Relaxed point defects in Al8SbAs7 (F-43m)

Each is one defect in a periodic cell, named by the atoms that it adds and removes. Nearby atoms may have rearranged, and its site needn't be the most stable one. Unless it was free, the lattice is the bulk crystal's, which may come from another functional.

Cr in place of one Al atom (Al31As28CrSb4, charge +3, atomic moments summing to 3.2 μB), relaxed in r2SCAN:
64
Lattice="0 11.4845 0 -11.4845 0 0 0 0 11.4845" pbc="T T T"
Sb -11.427 0.058 0.048
As -8.657 2.829 0.002
As -2.888 2.863 0.01
As -8.623 8.597 0.01
Al -4.333 1.423 1.42
Al -1.45 4.328 1.389
Al -10.063 7.153 1.42
Al -7.158 10.035 1.389
Al -7.261 4.224 1.508
Al -4.207 7.279 1.487
Al -1.483 10.003 1.513
Cr -9.961 1.526 1.595
As -2.879 0.018 2.861
As -5.732 2.871 2.861
As -0.046 2.884 2.872
As -2.886 5.715 2.875
As -8.615 5.754 2.861
As -11.468 8.607 2.861
As -5.771 8.6 2.875
As -8.602 11.44 2.872
Al -7.238 1.519 4.221
Al -9.967 4.248 4.221
Al -1.507 7.274 4.212
Al -4.212 9.979 4.212
Al -1.454 1.41 4.332
Al -4.337 4.303 4.322
Al -7.182 7.149 4.322
Al -10.076 10.032 4.332
As -2.881 2.873 5.729
As -5.746 5.74 5.743
As -8.613 8.604 5.728
As -0.005 11.48 5.739
As -8.622 2.863 5.757
Sb -0.013 5.734 5.751
As -2.876 8.61 5.767
Sb -5.752 11.473 5.751
Al -10.065 1.421 7.167
Al -1.514 4.239 7.241
Al -7.173 4.313 7.156
Al -4.326 7.16 7.172
Al -7.247 9.971 7.241
Al -1.424 10.062 7.171
Al -4.212 1.5 7.25
Al -9.985 7.274 7.25
As -8.613 0.007 8.596
As -11.479 2.872 8.596
As -5.776 2.863 8.615
As -8.622 5.71 8.616
As -2.872 5.76 8.608
As -5.726 8.613 8.609
As -0.019 8.63 8.634
As -2.856 11.467 8.634
Al -7.18 1.4 10.05
Al -1.488 1.527 9.98
Al -4.215 4.236 9.955
Al -10.086 4.306 10.05
Al -7.25 7.271 9.956
Al -9.958 9.997 9.979
Al -1.432 7.172 10.054
Al -4.314 10.054 10.054
Sb -5.765 5.721 11.476
As -0.009 5.742 11.473
As -2.847 8.638 11.468
As -5.744 11.477 11.473

Cr in place of one Al atom (Al31As28CrSb4, charge +1, atomic moments summing to 2.1 μB), relaxed in r2SCAN:
64
Lattice="0 11.4845 0 -11.4845 0 0 0 0 11.4845" pbc="T T T"
Sb -11.432 0.053 0.032
As -8.659 2.827 0.015
As -2.889 2.87 -0.001
As -8.616 8.597 0
Al -4.323 1.425 1.426
Al -1.464 4.332 1.397
Al -10.061 7.163 1.426
Al -7.154 10.022 1.397
Al -7.241 4.244 1.491
Al -4.246 7.24 1.48
Al -1.487 9.999 1.514
Cr -9.978 1.51 1.587
As -2.882 0.009 2.866
As -5.736 2.873 2.861
As -0.032 2.888 2.872
As -8.613 5.749 2.86
As -2.88 5.739 2.874
As -11.478 8.604 2.866
As -5.747 8.606 2.874
As -8.598 11.455 2.872
Al -1.503 7.239 4.244
Al -4.247 9.983 4.243
Al -1.46 1.411 4.327
Al -7.226 1.515 4.252
Al -9.97 4.26 4.252
Al -4.322 4.311 4.31
Al -7.175 7.163 4.309
Al -10.075 10.026 4.327
As -8.616 2.869 5.75
As -2.881 2.874 5.733
As -5.747 5.74 5.743
Sb -0.013 5.746 5.742
As -8.612 8.605 5.733
As -2.876 8.61 5.747
Sb -5.739 11.472 5.742
As -0.005 11.48 5.739
Al -10.06 1.426 7.165
Al -4.25 1.497 7.241
Al -7.176 4.31 7.174
Al -1.507 4.251 7.229
Al -9.988 7.236 7.241
Al -4.316 7.169 7.17
Al -7.234 9.979 7.23
Al -1.437 10.049 7.168
As -8.61 0.006 8.594
As -11.48 2.876 8.594
As -5.757 2.867 8.612
As -8.618 5.729 8.612
As -2.875 5.75 8.61
As -5.735 8.61 8.61
As -0.012 8.625 8.623
As -2.86 11.473 8.623
Al -7.175 1.412 10.041
Al -1.496 1.529 9.981
Al -10.074 4.31 10.041
Al -4.259 4.251 9.978
Al -7.235 7.227 9.978
Al -9.956 9.99 9.98
Al -1.44 7.176 10.05
Al -4.31 10.046 10.05
Sb -5.743 5.743 11.475
As -0.005 5.743 11.474
As -2.854 8.632 11.477
As -5.743 11.48 11.474

Cr in place of one Al atom (Al31As28CrSb4, charge -1, atomic moments summing to 3.2 μB), loosely relaxed in r2SCAN:
64
Lattice="0 11.4845 0 -11.4845 0 0 0 0 11.4845" pbc="T T T"
Sb -11.407 0.08 0.07
Al -4.323 1.422 1.424
Al -7.256 4.23 1.434
Al -1.465 4.328 1.447
Al -10.063 7.163 1.424
Al -7.158 10.021 1.447
Al -4.24 7.245 1.485
Al -1.46 10.026 1.484
Cr -9.897 1.589 1.627
As -2.88 0.003 2.872
As -5.765 2.859 2.854
As -0.113 2.889 2.877
As -8.627 5.72 2.853
As -2.9 5.752 2.875
As -11.483 8.606 2.872
As -5.734 8.585 2.876
As -8.596 11.373 2.877
Al -7.255 1.441 4.225
Al -10.045 4.231 4.225
Al -1.505 7.235 4.245
Al -4.25 9.981 4.245
Al -1.456 1.449 4.317
Al -4.337 4.298 4.3
Al -7.189 7.148 4.299
Al -10.036 10.029 4.317
As -8.632 2.854 5.714
As -2.899 2.875 5.745
As -5.752 5.734 5.739
Sb -0.01 5.753 5.748
As -8.611 8.587 5.746
Sb -5.732 11.475 5.748
As -0.006 11.479 5.726
As -2.869 8.616 5.756
Al -10.064 1.422 7.165
Al -4.246 1.495 7.243
Al -1.505 4.248 7.229
Al -7.192 4.293 7.152
Al -9.991 7.239 7.243
Al -4.316 7.169 7.171
Al -7.238 9.981 7.229
Al -1.425 10.061 7.179
As -8.608 0.002 8.602
As -2.855 0.003 8.628
As -5.746 2.871 8.591
As 0 2.878 8.602
As -8.615 5.74 8.591
As -2.872 5.754 8.613
As -11.482 8.631 8.628
As -5.732 8.614 8.613
Al -7.175 1.451 10.041
Al -1.462 1.497 10.025
Al -4.26 4.247 9.978
Al -10.035 4.311 10.041
Al -7.238 7.226 9.979
Al -9.989 10.024 10.026
Al -1.429 7.18 10.057
Al -4.306 10.057 10.057
As -8.61 2.876 11.4
As -2.886 2.878 11.483
As -0.01 5.732 11.476
Sb -5.732 5.752 11.477
As -8.608 8.6 11.483
As -2.853 8.633 11.482
As -5.754 11.475 11.476

Cr in place of one Al atom (Al31As28CrSb4, charge -3, atomic moments summing to 3.5 μB), loosely relaxed in r2SCAN:
64
Lattice="0 11.4845 0 -11.4845 0 0 0 0 11.4845" pbc="T T T"
As -5.744 0.016 0.007
Sb -0.001 0.002 0.001
As -2.863 2.861 0.01
As -11.468 5.741 0.009
As -8.621 8.62 0.009
Al -4.295 1.436 1.433
Al -1.447 4.305 1.441
Al -10.046 7.189 1.433
Al -7.178 10.037 1.441
Al -9.978 1.505 1.499
Al -7.239 4.244 1.494
Al -4.241 7.241 1.495
Al -1.507 9.976 1.504
As -5.728 2.86 2.848
As -8.623 5.756 2.848
As -2.871 0.022 2.859
As -0.006 2.873 2.865
As -2.869 5.74 2.875
As -11.461 8.612 2.859
As -5.743 8.614 2.873
As -8.61 11.479 2.865
Al -7.24 1.503 4.236
Al -9.98 4.243 4.235
Al -1.508 7.28 4.248
Al -4.203 9.976 4.248
Al -1.446 1.441 4.307
Al -4.344 4.316 4.313
Al -7.168 7.14 4.313
Al -10.043 10.039 4.307
As -11.478 0.007 5.736
As -8.625 2.859 5.738
As -2.866 2.887 5.732
As -5.774 5.71 5.705
Sb -0.002 5.739 5.734
As -8.598 8.617 5.731
As -2.841 8.643 5.714
Sb -5.743 11.481 5.735
Al -7.169 4.315 7.136
Al -1.453 10.03 7.139
Al -10.049 1.433 7.167
Al -4.24 1.502 7.236
Al -9.983 7.242 7.236
Cr -4.306 7.177 7.17
Al -1.498 4.248 7.28
Al -7.235 9.984 7.279
As -8.623 0.028 8.611
As -11.454 2.859 8.611
As -5.737 2.89 8.604
As -8.594 5.745 8.604
As -2.831 5.725 8.638
As -0.01 8.615 8.607
As -5.758 8.653 8.637
As -2.868 11.474 8.607
Al -7.17 1.448 10.034
Al -1.501 1.498 9.975
Al -10.037 4.313 10.035
Al -4.196 4.254 9.971
Al -1.443 7.14 10.038
Al -7.228 7.287 9.97
Al -9.986 9.983 9.976
Al -4.343 10.04 10.038
As -8.609 2.875 11.465
Sb -5.742 5.741 11.469
As -2.868 8.615 11.464

Cr in place of one Al atom (Al31As28CrSb4, charge -2, atomic moments summing to 3.6 μB), relaxed in r2SCAN:
64
Lattice="0 11.4845 0 -11.4845 0 0 0 0 11.4845" pbc="T T T"
As -5.742 0.017 0.005
Sb 0 0.001 0
As -2.864 2.859 0.014
As -11.466 5.742 0.005
As -8.623 8.619 0.014
Al -4.303 1.429 1.427
Al -1.433 4.317 1.43
Al -10.054 7.181 1.427
Al -7.166 10.05 1.43
Al -9.988 1.495 1.488
Al -7.225 4.259 1.483
Al -4.251 7.233 1.487
Al -1.498 9.985 1.491
As -5.733 2.861 2.849
As -8.623 5.751 2.849
As -2.871 0.014 2.859
As -0.004 2.872 2.867
As -2.87 5.738 2.875
As -11.469 8.612 2.86
As -5.745 8.613 2.875
As -8.612 11.479 2.868
Al -7.23 1.495 4.246
Al -9.988 4.253 4.246
Al -1.436 1.431 4.313
Al -4.35 4.322 4.318
Al -7.161 7.133 4.318
Al -1.501 7.27 4.257
Al -10.053 10.047 4.314
Al -4.214 9.983 4.257
As -11.478 0.005 5.739
As -8.623 2.86 5.741
As -2.867 2.882 5.731
As -5.76 5.723 5.708
Sb -0.004 5.739 5.737
As -8.601 8.616 5.731
As -2.844 8.64 5.711
Sb -5.745 11.48 5.737
Al -7.153 4.33 7.123
Al -1.448 10.035 7.132
Al -10.055 1.429 7.161
Al -4.249 1.495 7.228
Al -9.989 7.234 7.228
Cr -4.301 7.183 7.182
Al -1.491 4.251 7.269
Al -7.233 9.992 7.269
As -8.625 0.026 8.61
As -11.458 2.859 8.61
As -5.739 2.889 8.604
As -8.594 5.744 8.604
As -2.828 5.714 8.637
As -0.008 8.613 8.609
As -5.77 8.656 8.637
As -2.871 11.475 8.608
Al -7.164 1.442 10.04
Al -1.493 1.491 9.983
Al -10.042 4.32 10.04
Al -4.201 4.259 9.977
Al -1.439 7.133 10.04
Al -7.224 7.282 9.976
Al -9.993 9.99 9.984
Al -4.35 10.044 10.039
As -8.607 2.877 11.473
Sb -5.739 5.745 11.46
As -2.87 8.614 11.466

Cr in place of one Al atom (Al31As28CrSb4, atomic moments summing to 2.7 μB), loosely relaxed in r2SCAN:
64
Lattice="0 11.4845 0 -11.4845 0 0 0 0 11.4845" pbc="T T T"
As -2.883 2.865 0.001
As -8.621 8.602 0
As -2.851 8.634 0.001
Sb -11.405 0.081 0.072
Al -4.324 1.42 1.428
Al -1.435 4.286 1.431
Al -10.065 7.162 1.428
Al -7.2 10.05 1.431
Cr -9.865 1.621 1.548
Al -7.24 4.245 1.451
Al -4.242 7.244 1.485
Al -1.466 10.02 1.498
As -2.885 -0.001 2.873
As -0.047 2.812 2.904
As -5.76 2.861 2.853
As -8.625 5.725 2.853
As -2.881 5.726 2.868
As -5.76 8.605 2.868
As -0.003 8.601 2.873
As -8.673 11.439 2.904
Al -7.257 1.484 4.241
Al -10.002 4.229 4.241
Al -1.508 7.227 4.243
Al -4.258 9.977 4.243
Al -1.473 1.412 4.348
Al -4.334 4.298 4.3
Al -7.188 7.151 4.299
Al -10.074 10.012 4.347
As -8.623 2.863 5.747
As -2.896 2.875 5.743
As -5.748 5.738 5.735
Sb -0.01 5.743 5.738
As -8.611 8.59 5.743
As -2.878 8.608 5.748
Sb -5.742 11.476 5.736
As -0.018 11.467 5.756
Al -10.065 1.421 7.17
Al -4.249 1.492 7.238
Al -7.178 4.308 7.163
Al -1.507 4.252 7.226
Al -9.993 7.237 7.238
Al -4.318 7.168 7.171
Al -7.233 9.979 7.226
Al -1.443 10.043 7.188
As -8.607 -0.001 8.594
As -5.734 2.879 8.592
As -0.002 2.879 8.594
As -8.606 5.752 8.592
As -2.871 5.755 8.613
As -5.731 8.615 8.613
As -0.006 8.622 8.633
As -2.864 11.48 8.633
Al -7.156 1.436 10.009
Al -1.47 1.508 10.006
Al -10.05 4.33 10.009
Al -4.25 4.253 9.984
Al -7.233 7.235 9.984
Al -9.979 10.016 10.006
Al -1.433 7.171 10.065
Al -4.315 10.053 10.065
As -8.58 2.906 11.365
As -0.003 5.723 11.481
Sb -5.731 5.753 11.476
As -5.763 11.482 11.481

Cr in place of one Al atom (Al31As28CrSb4, charge +2, atomic moments summing to 1.6 μB), relaxed in r2SCAN:
64
Lattice="0 11.4845 0 -11.4845 0 0 0 0 11.4845" pbc="T T T"
As -2.862 2.864 0.005
As -8.619 8.621 0.005
Sb -0.002 11.483 0.001
Al -4.306 1.422 1.432
Al -1.417 4.308 1.423
Al -10.061 7.177 1.432
Al -7.176 10.067 1.423
Al -9.974 1.51 1.494
Al -7.24 4.244 1.488
Al -4.223 7.261 1.492
Al -1.491 9.992 1.493
As -5.737 2.878 2.863
As -0.007 2.866 2.867
As -8.605 5.747 2.863
As -2.871 5.726 2.852
As -5.757 8.613 2.852
As -0.004 8.618 2.868
As -8.617 11.477 2.867
As -2.865 11.479 2.868
Al -7.236 1.512 4.237
Al -9.971 4.247 4.237
Al -1.49 7.23 4.237
Al -4.253 9.993 4.237
Al -1.425 1.418 4.302
Al -4.29 4.306 4.299
Al -7.178 7.193 4.299
Al -10.065 10.058 4.302
Sb -5.746 0.004 5.736
As -8.609 2.874 5.745
As -2.871 2.859 5.717
Sb -11.479 5.736 5.735
As -8.625 8.612 5.717
As -0.008 11.475 5.734
As -5.712 5.772 5.756
As -2.901 8.583 5.775
Al -10.058 1.426 7.158
Al -4.227 1.509 7.241
Al -1.48 4.221 7.2
Al -7.173 4.311 7.185
Cr -4.306 7.177 7.208
Al -9.975 7.256 7.24
Al -7.262 10.003 7.199
Al -1.421 10.062 7.194
As -8.613 0.009 8.611
As -11.474 2.871 8.611
As -5.751 2.864 8.608
As -8.619 5.732 8.608
As -2.86 5.749 8.588
As -5.735 8.623 8.589
As -0.001 8.617 8.61
As -2.867 11.482 8.61
Al -1.484 1.505 9.989
Al -4.235 4.233 9.995
Al -7.249 7.247 9.995
Al -9.979 10.001 9.99
Al -7.174 1.43 10.052
Al -10.053 4.31 10.053
Al -1.413 7.194 10.058
Al -4.289 10.07 10.058
As -5.747 0.002 11.477
As -8.612 2.872 11.466
As -11.482 5.737 11.477
Sb -5.745 5.736 11.474
As -2.865 8.619 11.466
